Relaxed structures: Pnnm OsSb2(110) on F-43m GaN(110)

1 cell of OsSb2(110) on 2 of GaN(110), with [001] along [1-10]; the film is strained by +0.3% and −1.4% in the plane and +0.3% along its normal. The learned potential PET-MAD placed the film on the substrate, for up to three pairs of terminations. DFT then relaxed up to 6 Å on each side of the interface, with the rest of the substrate held and the rest of the film rigid, and the same atoms of each slab alone.

The interface (24 Ga, 24 N, 10 Os and 20 Sb atoms), relaxed in r2SCAN+rVV10:
78
Lattice="3.1795 0 0 0 8.993 0 0 0 53.76" pbc="T T F"
N 0.003 3.362 6.628
N 0.003 7.858 6.628
Ga 1.592 2.466 6.856
Ga 1.592 6.962 6.856
Ga 0.002 0.015 8.186
N 1.591 1.116 8.226
Ga 0.002 4.512 8.186
N 1.591 5.612 8.226
Ga 1.591 2.258 9.837
N 0.001 3.382 9.81
Ga 1.591 6.754 9.837
N 0.001 7.878 9.81
Ga 0 0 11.403
N 1.59 1.124 11.403
Ga 0 4.497 11.403
N 1.59 5.621 11.403
Ga 1.59 2.248 12.993
N 0 3.372 12.993
Ga 1.59 6.745 12.993
N 0 7.869 12.993
Ga 0 0 14.583
N 1.59 1.124 14.583
Ga 0 4.497 14.583
N 1.59 5.621 14.583
Ga 1.59 2.248 16.173
N 0 3.372 16.173
Ga 1.59 6.745 16.173
N 0 7.869 16.173
Ga 0 0 17.762
N 1.59 1.124 17.762
Ga 0 4.497 17.762
N 1.59 5.621 17.762
Ga 1.59 2.251 19.342
N 3.179 7.866 19.346
N 0 3.373 19.352
Ga 1.589 6.743 19.354
N 1.593 1.118 20.919
Ga 3.175 4.51 20.933
N 1.586 5.628 20.944
Ga 0.003 8.989 20.928
Ga 1.584 2.254 22.486
N 3.176 3.362 22.53
N 0.003 7.864 22.512
Ga 1.597 6.746 22.573
Ga 0.046 4.663 24.011
N 1.549 1.078 24.051
N 1.632 5.646 24.148
Ga 3.142 8.921 24.116
Sb 1.484 2.468 25.653
Sb 3.097 8.12 26.635
Os 3.078 1.615 27.572
Os 1.504 6.173 27.558
Sb 3.089 4.181 28.292
Sb 1.489 1.045 29.583
Sb 1.495 7.185 29.909
Sb 3.082 4.081 31.177
Os 1.494 2.112 31.97
Os 3.084 6.608 31.976
Sb 3.083 0.143 32.768
Sb 1.493 6.048 34.031
Sb 1.492 3.2 34.379
Sb 3.082 0.118 35.64
Os 3.084 2.645 36.439
Os 1.494 7.142 36.433
Sb 3.083 5.173 37.231
Sb 1.493 2.085 38.494
Sb 1.492 8.23 38.842
Sb 3.082 5.148 40.103
Os 1.494 3.179 40.896
Os 3.084 7.675 40.902
Sb 3.083 1.21 41.694
Sb 1.494 7.072 42.961
Sb 1.495 4.212 43.369
Sb 3.086 1.099 44.53
Os 1.495 8.14 45.313
Os 3.083 3.643 45.439
Sb 3.084 6.195 46.132
Sb 1.495 2.235 47.118

The strained slab of Pnnm OsSb2(110) alone (10 Os and 20 Sb atoms), relaxed in r2SCAN+rVV10:
30
Lattice="3.1795 0 0 0 8.993 0 0 0 34.56" pbc="T T F"
Sb 1.496 3.055 6.658
Sb 3.086 8.06 7.54
Os 3.086 1.622 8.296
Os 1.496 6.109 8.408
Sb 3.086 4.162 9.197
Sb 1.496 1.061 10.373
Sb 1.496 7.194 10.752
Sb 3.085 4.081 12.021
Os 1.496 2.112 12.814
Os 3.086 6.608 12.82
Sb 3.086 0.143 13.612
Sb 1.496 6.048 14.875
Sb 1.495 3.2 15.223
Sb 3.085 0.118 16.484
Os 3.086 2.645 17.283
Os 1.496 7.142 17.277
Sb 3.086 5.173 18.075
Sb 1.496 2.085 19.338
Sb 1.495 8.23 19.686
Sb 3.085 5.148 20.947
Os 1.496 3.179 21.74
Os 3.086 7.675 21.745
Sb 3.086 1.21 22.538
Sb 1.497 7.072 23.805
Sb 1.498 4.212 24.213
Sb 3.089 1.099 25.374
Os 1.498 8.14 26.157
Os 3.086 3.644 26.283
Sb 3.086 6.195 26.975
Sb 1.498 2.235 27.962
